Relaxed structures: I41/a CaMoO4(001) on Ia-3 Lu2O3(100)

4 cells of CaMoO4(001) on 1 of Lu2O3(100), with [100] along [001]; the film is strained by −1.7% and −1.7% in the plane and +1.3% along its normal. The learned potential PET-MAD placed the film on the substrate, for up to three pairs of terminations. DFT then relaxed up to 6 Å on each side of the interface, with the rest of the substrate held and the rest of the film rigid, and the same atoms of each slab alone.

The interface (28 Ca, 64 Lu, 28 Mo and 208 O atoms), relaxed in r2SCAN+rVV10:
328
Lattice="10.2395 0 0 0 10.2395 0 0 0 56" pbc="T T F"
O 6.517 3.846 6.731
O 8.832 6.405 6.728
Lu 7.676 5.127 7.87
Lu 5.659 2.553 7.964
Lu 9.704 7.688 7.966
Lu 2.559 0.004 8.357
O 3.798 1.747 8.752
O 1.325 8.504 8.751
O 6.686 1.093 9.04
O 9.054 3.707 9.024
O 6.299 6.54 9.021
O 8.674 9.147 9.038
O 1.27 1.055 9.531
O 3.849 9.192 9.532
O 6.228 3.75 9.57
O 9.127 6.491 9.567
Lu 7.818 2.479 10.263
Lu 7.538 7.766 10.261
Lu 5.226 0.359 10.372
Lu 10.132 9.886 10.372
Lu 2.593 2.447 10.457
Lu 9.99 4.841 10.489
Lu 5.369 5.402 10.489
Lu 2.527 7.798 10.458
O 3.978 3.891 11.409
O 1.143 6.353 11.408
O 9.189 1.201 11.454
O 6.17 9.043 11.455
O 3.575 1.12 11.737
O 1.203 3.571 11.705
O 3.92 6.671 11.704
O 1.545 9.122 11.737
O 8.62 3.979 11.819
O 6.742 6.266 11.817
O 6.389 1.565 11.884
O 8.974 8.679 11.884
Lu 2.561 5.123 12.595
Lu 7.679 0.001 12.666
Lu 4.814 2.562 12.975
Lu 9.9 2.554 12.983
Lu 0.304 7.681 12.976
Lu 5.458 7.688 12.982
Lu 2.559 0 13.33
Lu 7.678 5.121 13.37
O 1.23 1.562 14.118
O 6.349 3.558 14.118
O 9.01 6.682 14.118
O 3.89 8.678 14.118
O 8.678 1.11 14.238
O 3.558 4.01 14.238
O 1.562 6.229 14.238
O 6.682 9.13 14.238
O 4.01 1.23 14.57
O 9.13 3.89 14.57
O 6.229 6.349 14.57
O 1.11 9.01 14.57
Lu 0 0.339 15.568
Lu 2.56 2.56 15.568
Lu 7.68 2.56 15.568
Lu 5.12 4.78 15.568
Lu 0 5.459 15.568
Lu 2.56 7.68 15.568
Lu 7.68 7.68 15.568
Lu 5.12 9.9 15.568
O 6.229 1.23 16.566
O 1.11 3.89 16.566
O 4.01 6.349 16.566
O 9.13 9.01 16.566
O 1.562 1.11 16.899
O 6.682 4.01 16.899
O 8.678 6.229 16.899
O 3.558 9.13 16.899
O 9.01 1.562 17.019
O 3.89 3.558 17.019
O 1.23 6.682 17.019
O 6.349 8.678 17.019
Lu 7.68 0 17.789
Lu 2.56 5.12 17.789
Lu 0.339 2.56 18.128
Lu 5.459 2.56 18.128
Lu 4.78 7.68 18.128
Lu 9.9 7.68 18.128
Lu 2.56 0 18.468
Lu 7.68 5.12 18.468
O 3.89 1.562 19.238
O 9.01 3.558 19.238
O 6.349 6.682 19.238
O 1.23 8.678 19.238
O 6.682 1.11 19.358
O 1.562 4.01 19.358
O 3.558 6.229 19.358
O 8.678 9.13 19.358
O 1.11 1.23 19.69
O 6.229 3.89 19.69
O 9.13 6.349 19.69
O 4.01 9.01 19.69
Lu 5.12 0.339 20.688
Lu 2.56 2.56 20.688
Lu 7.68 2.56 20.688
Lu 0 4.78 20.688
Lu 5.12 5.459 20.688
Lu 2.56 7.68 20.688
Lu 7.68 7.68 20.688
Lu 0 9.9 20.688
O 9.13 1.23 21.686
O 4.01 3.89 21.686
O 1.11 6.349 21.686
O 6.229 9.01 21.686
O 3.558 1.11 22.018
O 8.678 4.01 22.018
O 6.682 6.229 22.018
O 1.562 9.13 22.018
O 6.349 1.562 22.138
O 1.23 3.558 22.138
O 3.89 6.682 22.138
O 9.01 8.678 22.138
Lu 7.68 0 22.882
Lu 2.56 5.12 22.851
Lu 4.77 2.545 23.259
Lu 9.925 2.557 23.253
Lu 0.349 7.695 23.259
Lu 5.434 7.682 23.253
Lu 2.56 0 23.592
Lu 7.679 5.12 23.659
O 1.246 1.566 24.345
O 3.873 8.674 24.344
O 8.692 1.107 24.448
O 3.495 3.987 24.408
O 1.624 6.252 24.408
O 6.667 9.133 24.448
O 6.319 3.582 24.534
O 9.04 6.658 24.534
O 4.032 1.217 24.782
O 9.112 3.878 24.835
O 6.247 6.361 24.835
O 1.087 9.023 24.782
Lu 7.716 2.383 25.743
Lu 4.874 4.832 25.71
Lu 0.246 5.407 25.71
Lu 7.643 7.856 25.743
Lu 0.054 0.335 25.843
Lu 5.065 9.905 25.843
Lu 2.63 2.477 25.916
Lu 2.489 7.763 25.916
O 6.412 1.062 26.682
O 8.947 9.178 26.683
O 1.142 3.836 26.805
O 3.977 6.404 26.805
O 1.504 1.148 27.12
O 3.904 3.69 27.143
O 1.216 6.55 27.143
O 3.615 9.092 27.119
O 8.992 1.648 27.325
O 6.366 8.592 27.324
Lu 7.679 0 27.963
Lu 2.56 5.12 28.077
Lu 0.457 2.477 28.319
Lu 4.661 7.764 28.319
O 1.466 3.965 29.58
O 3.651 6.277 29.58
O 6.765 1.286 29.831
O 8.983 3.132 29.846
O 6.373 7.11 29.847
O 8.591 8.955 29.831
O 1.312 1.452 30.081
O 3.805 8.79 30.081
O 3.937 3.248 30.198
O 1.18 6.994 30.198
Mo 7.739 2.389 30.862
Mo 2.453 2.66 30.925
Mo 2.665 7.582 30.924
Mo 7.618 7.853 30.863
Ca 0.126 5.052 31.058
Ca 4.991 5.19 31.058
Ca 4.969 0.165 31.17
Ca 0.149 10.077 31.17
O 6.838 3.743 31.562
O 8.519 6.499 31.562
O 8.558 1.251 31.944
O 6.799 8.991 31.945
O 3.229 1.374 31.963
O 1.889 8.868 31.963
O 1.743 3.735 32.179
O 3.374 6.507 32.179
O 5.955 1.403 32.871
O 9.36 3.78 32.869
O 5.997 6.464 32.869
O 9.403 8.84 32.872
O 0.728 1.233 33.002
O 4.411 3.901 32.994
O 0.707 6.342 32.993
O 4.39 9.01 33.003
Ca 7.678 5.12 33.834
Ca 2.558 0.001 33.855
Ca 7.678 0.001 33.874
Mo 5.128 2.591 33.916
Mo 10.214 2.566 33.879
Ca 2.558 5.121 33.924
Mo 5.142 7.676 33.88
Mo 10.228 7.65 33.916
O 3.861 1.769 34.847
O 8.952 1.778 34.847
O 6.424 3.373 34.847
O 8.929 6.87 34.843
O 1.252 8.474 34.85
O 1.203 3.364 34.882
O 3.911 6.88 34.88
O 6.401 8.466 34.851
O 1.231 0.819 35.766
O 6.351 0.819 35.766
O 3.883 4.305 35.771
O 9.003 4.305 35.771
O 1.231 5.939 35.766
O 6.351 5.939 35.766
O 3.883 9.425 35.771
O 9.003 9.425 35.771
Mo -0.001 0.001 36.749
Mo 5.119 0.001 36.749
Ca 2.558 2.561 36.747
Ca 7.678 2.561 36.747
Mo -0.001 5.121 36.749
Mo 5.119 5.121 36.749
Ca 2.558 7.68 36.747
Ca 7.678 7.68 36.747
O 4.304 1.241 37.723
O 9.424 1.241 37.723
O 0.822 3.889 37.729
O 5.941 3.889 37.729
O 4.304 6.361 37.723
O 9.424 6.361 37.723
O 0.822 9.009 37.729
O 5.941 9.009 37.729
O 1.745 1.239 38.631
O 6.864 1.239 38.631
O 3.381 3.89 38.628
O 8.501 3.89 38.628
O 1.745 6.359 38.631
O 6.864 6.359 38.631
O 3.381 9.01 38.628
O 8.501 9.01 38.628
Mo 2.558 0.001 39.609
Mo 7.678 0.001 39.609
Ca 0 2.562 39.61
Ca 5.12 2.562 39.61
Mo 2.558 5.121 39.609
Mo 7.678 5.121 39.609
Ca 0 7.682 39.61
Ca 5.12 7.682 39.61
O 3.79 0.82 40.591
O 8.91 0.82 40.591
O 1.322 4.304 40.587
O 6.442 4.304 40.587
O 3.79 5.939 40.591
O 8.91 5.939 40.591
O 1.322 9.424 40.587
O 6.442 9.424 40.587
O 1.323 1.745 41.495
O 6.443 1.745 41.495
O 3.791 3.379 41.49
O 8.91 3.379 41.49
O 1.323 6.865 41.495
O 6.443 6.865 41.495
O 3.791 8.498 41.49
O 8.91 8.498 41.49
Ca 5.118 0.001 42.471
Ca 10.238 0.001 42.471
Mo 2.559 2.561 42.473
Mo 7.679 2.561 42.473
Ca 5.118 5.12 42.471
Ca 10.238 5.12 42.471
Mo 2.559 7.681 42.473
Mo 7.679 7.681 42.473
O 1.744 3.801 43.447
O 6.864 3.801 43.447
O 1.744 8.921 43.447
O 6.864 8.921 43.447
O 3.381 1.329 43.453
O 8.501 1.329 43.453
O 3.381 6.449 43.453
O 8.501 6.449 43.453
O 0.811 1.315 44.376
O 5.93 1.315 44.376
O 4.314 3.811 44.377
O 9.433 3.811 44.377
O 0.811 6.435 44.376
O 5.93 6.435 44.376
O 4.314 8.931 44.377
O 9.433 8.931 44.377
Mo 5.118 2.561 45.34
Mo 10.238 2.561 45.34
Mo 5.118 7.681 45.34
Mo 10.238 7.681 45.34
Ca 2.56 0.001 45.36
Ca 7.68 0.001 45.36
Ca 2.56 5.12 45.36
Ca 7.68 5.12 45.36
O 3.878 1.728 46.302
O 8.998 1.728 46.302
O 1.24 3.391 46.301
O 6.36 3.391 46.301
O 3.878 6.848 46.302
O 8.998 6.848 46.302
O 1.24 8.511 46.301
O 6.36 8.511 46.301
O 1.276 0.868 47.271
O 6.396 0.868 47.271
O 3.844 4.251 47.267
O 8.964 4.251 47.267
O 1.276 5.988 47.271
O 6.396 5.988 47.271
O 3.844 9.371 47.267
O 8.964 9.371 47.267
Ca 2.562 2.558 48.137
Ca 7.681 2.558 48.137
Ca 2.562 7.678 48.137
Ca 7.681 7.678 48.137
Mo 0.001 5.117 48.189
Mo 5.121 5.117 48.189
Mo 0.001 10.237 48.189
Mo 5.121 10.237 48.189
O 4.252 1.162 49.166
O 9.372 1.162 49.166
O 0.867 3.946 49.163
O 5.987 3.946 49.163
O 4.252 6.282 49.166
O 9.372 6.282 49.166
O 0.867 9.066 49.163
O 5.987 9.066 49.163

The strained slab of I41/a CaMoO4(001) alone (28 Ca, 28 Mo and 112 O atoms), relaxed in r2SCAN+rVV10:
168
Lattice="10.2395 0 0 0 10.2395 0 0 0 33.6" pbc="T T F"
O 1.396 1.703 7.268
O 6.516 1.703 7.268
O 3.715 3.421 7.267
O 8.834 3.421 7.267
O 1.394 6.825 7.268
O 6.514 6.824 7.268
O 3.713 8.543 7.267
O 8.833 8.543 7.267
Ca 5.117 0.001 8.281
Ca 10.237 0.001 8.281
Mo 2.556 2.561 8.257
Mo 7.676 2.561 8.256
Ca 5.117 5.121 8.28
Ca 10.236 5.121 8.28
Mo 2.555 7.682 8.257
Mo 7.675 7.682 8.256
O 3.433 1.282 9.17
O 8.552 1.282 9.17
O 1.682 3.841 9.171
O 6.802 3.841 9.172
O 3.432 6.402 9.168
O 8.551 6.402 9.168
O 1.682 8.96 9.174
O 6.801 8.96 9.173
O 0.835 1.323 10.11
O 5.955 1.323 10.11
O 4.281 3.801 10.111
O 9.401 3.801 10.111
O 0.835 6.442 10.11
O 5.955 6.442 10.11
O 4.281 8.921 10.111
O 9.401 8.921 10.111
Ca 2.558 0.002 11.062
Ca 7.678 0.002 11.062
Mo 5.119 2.562 11.072
Mo 10.238 2.562 11.072
Ca 2.558 5.121 11.062
Ca 7.678 5.121 11.062
Mo 5.119 7.681 11.072
Mo 10.238 7.682 11.071
O 3.873 1.755 12.04
O 8.993 1.755 12.04
O 1.243 3.369 12.043
O 6.362 3.369 12.043
O 3.873 6.875 12.04
O 8.993 6.875 12.04
O 1.242 8.489 12.043
O 6.362 8.489 12.043
O 1.233 0.819 12.958
O 6.352 0.819 12.958
O 3.885 4.305 12.963
O 9.004 4.305 12.963
O 1.233 5.938 12.958
O 6.352 5.938 12.958
O 3.885 9.425 12.963
O 9.004 9.425 12.963
Mo 0.001 0.001 13.941
Mo 5.121 0.001 13.941
Ca 2.56 2.56 13.939
Ca 7.68 2.56 13.939
Mo 0.001 5.121 13.941
Mo 5.121 5.121 13.941
Ca 2.56 7.68 13.939
Ca 7.68 7.68 13.939
O 4.306 1.241 14.915
O 9.426 1.241 14.915
O 0.823 3.889 14.921
O 5.943 3.889 14.921
O 4.306 6.361 14.915
O 9.426 6.361 14.915
O 0.823 9.009 14.921
O 5.943 9.009 14.921
O 1.747 1.239 15.823
O 6.866 1.239 15.823
O 3.383 3.89 15.82
O 8.503 3.89 15.82
O 1.747 6.359 15.823
O 6.866 6.359 15.823
O 3.383 9.01 15.82
O 8.503 9.01 15.82
Mo 2.56 0.001 16.801
Mo 7.68 0.001 16.801
Ca 0.002 2.562 16.802
Ca 5.121 2.562 16.802
Mo 2.56 5.121 16.801
Mo 7.68 5.121 16.801
Ca 0.002 7.681 16.802
Ca 5.121 7.681 16.802
O 3.792 0.819 17.783
O 8.912 0.819 17.783
O 1.324 4.304 17.779
O 6.444 4.304 17.779
O 3.792 5.939 17.783
O 8.912 5.939 17.783
O 1.324 9.424 17.779
O 6.444 9.424 17.779
O 1.325 1.745 18.686
O 6.444 1.745 18.686
O 3.792 3.379 18.681
O 8.912 3.379 18.681
O 1.325 6.865 18.686
O 6.444 6.865 18.686
O 3.792 8.498 18.681
O 8.912 8.498 18.681
Ca 0 0 19.663
Ca 5.12 0 19.663
Mo 2.561 2.561 19.664
Mo 7.681 2.561 19.664
Ca 0 5.12 19.663
Ca 5.12 5.12 19.663
Mo 2.561 7.681 19.664
Mo 7.681 7.681 19.664
O 3.383 1.329 20.644
O 8.503 1.329 20.644
O 1.746 3.801 20.639
O 6.866 3.801 20.639
O 3.383 6.449 20.644
O 8.503 6.449 20.644
O 1.746 8.92 20.639
O 6.866 8.92 20.639
O 0.812 1.315 21.567
O 5.932 1.315 21.567
O 4.315 3.811 21.568
O 9.435 3.811 21.568
O 0.812 6.435 21.567
O 5.932 6.435 21.567
O 4.315 8.931 21.568
O 9.435 8.931 21.568
Mo 0 2.561 22.532
Mo 5.12 2.561 22.532
Mo 0 7.68 22.532
Mo 5.12 7.68 22.532
Ca 2.562 0 22.552
Ca 7.681 0 22.552
Ca 2.562 5.12 22.552
Ca 7.681 5.12 22.552
O 3.88 1.728 23.494
O 9 1.728 23.494
O 1.242 3.391 23.493
O 6.362 3.391 23.493
O 3.88 6.848 23.494
O 9 6.848 23.494
O 1.242 8.511 23.493
O 6.362 8.511 23.493
O 1.278 0.868 24.462
O 6.398 0.868 24.462
O 3.846 4.251 24.459
O 8.965 4.251 24.459
O 1.278 5.988 24.462
O 6.398 5.988 24.462
O 3.846 9.371 24.459
O 8.965 9.371 24.459
Ca 2.563 2.558 25.329
Ca 7.683 2.558 25.329
Ca 2.563 7.678 25.329
Ca 7.683 7.678 25.329
Mo 0.003 5.117 25.38
Mo 5.123 5.117 25.38
Mo 0.003 10.237 25.38
Mo 5.123 10.237 25.38
O 4.254 1.162 26.358
O 9.374 1.162 26.358
O 0.869 3.946 26.355
O 5.988 3.946 26.355
O 4.254 6.282 26.358
O 9.374 6.282 26.358
O 0.869 9.066 26.355
O 5.988 9.066 26.355

The interface (28 Ca, 64 Lu, 28 Mo and 208 O atoms), relaxed in r2SCAN+rVV10:
328
Lattice="10.2395 0 0 0 10.2395 0 0 0 56" pbc="T T F"
O 8.641 6.395 6.776
Lu 4.771 7.437 7.982
Lu 9.754 7.615 7.983
Lu 7.916 5.096 8.232
Lu 2.535 0.127 8.319
O 1.357 8.552 8.714
O 6.37 6.756 8.932
O 3.85 1.578 8.952
O 9.248 3.618 8.991
O 3.634 6.191 9.04
O 4.071 9.027 9.076
O 8.786 9.011 9.066
O 6.956 0.855 9.204
O 6.459 3.995 9.421
O 1.242 1.13 9.513
O 9.104 6.34 9.548
Lu 5.287 0.431 10.207
Lu 7.758 2.461 10.166
Lu 5.215 5.334 10.395
Lu 2.547 7.615 10.381
Lu 7.63 7.798 10.421
Lu 10.178 9.929 10.385
Lu 2.668 2.428 10.478
Lu 10.121 4.731 10.532
O 4.031 3.875 11.439
O 1.131 6.339 11.387
O 6.14 9.032 11.434
O 9.194 1.216 11.471
O 1.57 9.105 11.694
O 3.576 1.097 11.769
O 6.373 1.624 11.841
O 1.256 3.55 11.764
O 8.688 4.011 11.815
O 6.685 6.244 11.754
O 3.877 6.683 11.856
O 8.98 8.693 11.905
Lu 7.64 0.053 12.635
Lu 2.584 5.116 12.646
Lu 4.822 2.536 12.987
Lu 9.899 2.548 12.994
Lu 0.331 7.689 12.978
Lu 5.445 7.681 12.977
Lu 7.667 5.125 13.333
Lu 2.564 10.225 13.314
O 1.23 1.562 14.119
O 6.349 3.558 14.119
O 9.01 6.682 14.119
O 3.89 8.678 14.119
O 8.678 1.11 14.239
O 3.558 4.01 14.239
O 1.562 6.229 14.239
O 6.682 9.13 14.239
O 4.01 1.23 14.572
O 9.13 3.89 14.572
O 6.229 6.349 14.572
O 1.11 9.01 14.572
Lu 0 0.339 15.57
Lu 2.56 2.56 15.57
Lu 7.68 2.56 15.57
Lu 5.12 4.78 15.57
Lu 0 5.459 15.57
Lu 2.56 7.68 15.57
Lu 7.68 7.68 15.57
Lu 5.12 9.9 15.57
O 6.229 1.23 16.567
O 1.11 3.89 16.567
O 4.01 6.349 16.567
O 9.13 9.01 16.567
O 1.562 1.11 16.9
O 6.682 4.01 16.9
O 8.678 6.229 16.9
O 3.558 9.13 16.9
O 9.01 1.562 17.02
O 3.89 3.558 17.02
O 1.23 6.682 17.02
O 6.349 8.678 17.02
Lu 7.68 0 17.79
Lu 2.56 5.12 17.79
Lu 0.339 2.56 18.129
Lu 5.459 2.56 18.129
Lu 4.78 7.68 18.129
Lu 9.9 7.68 18.129
Lu 2.56 0 18.469
Lu 7.68 5.12 18.469
O 3.89 1.562 19.239
O 9.01 3.558 19.239
O 6.349 6.682 19.239
O 1.23 8.678 19.239
O 6.682 1.11 19.359
O 1.562 4.01 19.359
O 3.558 6.229 19.359
O 8.678 9.13 19.359
O 1.11 1.23 19.691
O 6.229 3.89 19.691
O 9.13 6.349 19.691
O 4.01 9.01 19.691
Lu 5.12 0.339 20.689
Lu 2.56 2.56 20.689
Lu 7.68 2.56 20.689
Lu 0 4.78 20.689
Lu 5.12 5.459 20.689
Lu 2.56 7.68 20.689
Lu 7.68 7.68 20.689
Lu 0 9.9 20.689
O 9.13 1.23 21.687
O 4.01 3.89 21.687
O 1.11 6.349 21.687
O 6.229 9.01 21.687
O 3.558 1.11 22.02
O 8.678 4.01 22.02
O 6.682 6.229 22.02
O 1.562 9.13 22.02
O 6.349 1.562 22.14
O 1.23 3.558 22.14
O 3.89 6.682 22.14
O 9.01 8.678 22.14
Lu 7.668 0.009 22.914
Lu 2.574 5.118 22.893
Lu 9.897 2.557 23.241
Lu 0.349 7.702 23.244
Lu 4.777 2.55 23.26
Lu 5.424 7.693 23.257
Lu 7.66 5.132 23.604
Lu 2.595 10.201 23.6
O 1.244 1.541 24.298
O 6.341 3.579 24.362
O 1.571 6.247 24.405
O 3.876 8.636 24.408
O 8.667 1.141 24.498
O 3.546 3.994 24.476
O 8.992 6.692 24.482
O 6.65 9.137 24.465
O 4.047 1.207 24.818
O 9.115 3.897 24.829
O 6.212 6.363 24.813
O 1.083 9.025 24.771
Lu 0.135 5.498 25.65
Lu 0.03 0.313 25.774
Lu 2.571 2.474 25.768
Lu 7.663 2.59 25.788
Lu 5.049 4.859 25.816
Lu 7.577 7.836 25.756
Lu 2.508 7.792 26.006
Lu 4.986 9.803 25.995
O 1.134 3.935 26.738
O 8.976 9.16 26.664
O 3.783 6.216 26.788
O 6.251 1.174 26.884
O 1.392 1.257 27.082
O 6.587 3.98 27.142
O 3.365 9.294 27.105
O 1.046 6.616 27.156
O 3.821 3.448 27.272
O 6.423 8.68 27.298
O 8.861 1.722 27.453
Lu 2.385 5.196 27.906
Lu 7.716 10.153 27.923
Lu 5.467 2.655 28.125
Lu 0.369 2.594 28.182
O 1.718 3.806 29.532
O 6.422 1.143 29.838
O 9.124 9.301 29.839
O 9.475 3.892 29.893
O 1.438 6.285 29.944
O 0.766 1.214 29.956
O 4.814 3.707 30.039
O 6.308 6.153 29.982
O 4.772 9.042 29.993
Mo 0.511 4.947 30.712
Ca 2.927 7.774 30.812
Ca 7.982 7.525 30.926
Mo 0.026 10.187 30.899
Mo 5.511 0.015 30.959
Ca 2.746 2.603 31.037
Mo 5.46 5.056 31.014
Ca 8.005 2.63 31.068
O 9.462 5.913 31.602
O 1.437 9.341 31.594
O 4.083 5.93 31.739
O 4.141 0.842 31.762
O 6.743 9.373 31.901
O 9.202 0.861 31.992
O 6.711 4.274 32.031
O 1.414 4.234 32.101
O 9.322 8.492 32.669
O 1.517 1.68 32.839
O 6.594 1.695 32.77
O 4.175 3.41 32.824
O 6.639 6.835 32.777
O 1.672 6.965 32.81
O 4.188 8.511 32.78
O 9.229 3.341 32.909
Ca 2.858 0.006 33.735
Mo 0.338 7.699 33.678
Mo 0.304 2.566 33.806
Mo 5.421 2.579 33.781
Ca 2.824 5.137 33.764
Ca 8.037 5.141 33.767
Mo 5.423 7.692 33.758
Ca 7.988 10.235 33.798
O 9.783 6.442 34.649
O 4.606 1.316 34.721
O 4.614 6.436 34.706
O 6.231 8.927 34.74
O 1.077 8.982 34.659
O 9.743 1.322 34.786
O 1.117 3.791 34.801
O 6.251 3.797 34.762
O 2.051 1.335 35.649
O 7.171 1.335 35.649
O 3.685 3.803 35.645
O 8.805 3.803 35.645
O 2.051 6.455 35.649
O 7.171 6.455 35.649
O 3.685 8.923 35.645
O 8.805 8.923 35.645
Ca 0.307 0.011 36.626
Ca 5.427 0.011 36.626
Mo 2.868 2.572 36.627
Mo 7.987 2.572 36.627
Ca 0.307 5.13 36.626
Ca 5.427 5.13 36.626
Mo 2.868 7.691 36.627
Mo 7.987 7.691 36.627
O 4.107 1.757 37.602
O 9.227 1.757 37.602
O 1.636 3.394 37.607
O 6.755 3.394 37.607
O 4.107 6.876 37.602
O 9.227 6.876 37.602
O 1.636 8.513 37.607
O 6.755 8.513 37.607
O 1.637 0.834 38.506
O 6.756 0.834 38.506
O 4.105 4.317 38.51
O 9.225 4.317 38.51
O 1.637 5.954 38.506
O 6.756 5.954 38.506
O 4.105 9.437 38.51
O 9.225 9.437 38.51
Mo 2.867 0.011 39.487
Mo 7.987 0.011 39.487
Ca 0.308 2.572 39.488
Ca 5.428 2.572 39.488
Mo 2.867 5.131 39.487
Mo 7.987 5.131 39.487
Ca 0.308 7.692 39.488
Ca 5.428 7.692 39.488
O 3.686 1.243 40.469
O 8.805 1.243 40.469
O 2.051 3.894 40.466
O 7.17 3.894 40.466
O 3.686 6.363 40.469
O 8.805 6.363 40.469
O 2.051 9.014 40.466
O 7.17 9.014 40.466
O 1.125 1.243 41.368
O 6.245 1.243 41.368
O 4.611 3.895 41.373
O 9.731 3.895 41.373
O 1.125 6.363 41.368
O 6.245 6.363 41.368
O 4.611 9.015 41.373
O 9.731 9.015 41.373
Ca 2.867 2.571 42.349
Ca 7.986 2.571 42.349
Ca 2.867 7.69 42.349
Ca 7.986 7.69 42.349
Mo 0.308 0.012 42.351
Mo 5.427 0.012 42.351
Mo 0.308 5.131 42.351
Mo 5.427 5.131 42.351
O 4.195 0.834 43.331
O 9.315 0.834 43.331
O 1.547 4.316 43.326
O 6.667 4.316 43.326
O 4.195 5.954 43.331
O 9.315 5.954 43.331
O 1.547 9.436 43.326
O 6.667 9.436 43.326
O 1.558 1.766 44.255
O 6.677 1.766 44.255
O 4.181 3.383 44.254
O 9.301 3.383 44.254
O 1.558 6.886 44.255
O 6.677 6.886 44.255
O 4.181 8.502 44.254
O 9.301 8.502 44.254
Ca 2.867 0.012 45.238
Ca 7.986 0.012 45.238
Mo 0.307 2.571 45.219
Mo 5.427 2.571 45.219
Ca 2.867 5.132 45.238
Ca 7.986 5.132 45.238
Mo 0.307 7.69 45.219
Mo 5.427 7.69 45.219
O 4.594 1.331 46.181
O 9.714 1.331 46.181
O 1.137 3.813 46.18
O 6.257 3.813 46.18
O 4.594 6.451 46.181
O 9.714 6.451 46.181
O 1.137 8.932 46.18
O 6.257 8.932 46.18
O 1.998 1.296 47.146
O 7.117 1.296 47.146
O 3.734 3.849 47.149
O 8.854 3.849 47.149
O 1.998 6.416 47.146
O 7.117 6.416 47.146
O 3.734 8.968 47.149
O 8.854 8.968 47.149
Ca 0.304 0.014 48.016
Ca 5.424 0.014 48.016
Ca 0.304 5.134 48.016
Ca 5.424 5.134 48.016
Mo 2.863 2.573 48.067
Mo 7.983 2.573 48.067
Mo 2.863 7.693 48.067
Mo 7.983 7.693 48.067
O 4.028 1.705 49.044
O 9.148 1.705 49.044
O 1.693 3.439 49.042
O 6.812 3.439 49.042
O 4.028 6.825 49.044
O 9.148 6.825 49.044
O 1.693 8.559 49.042
O 6.812 8.559 49.042
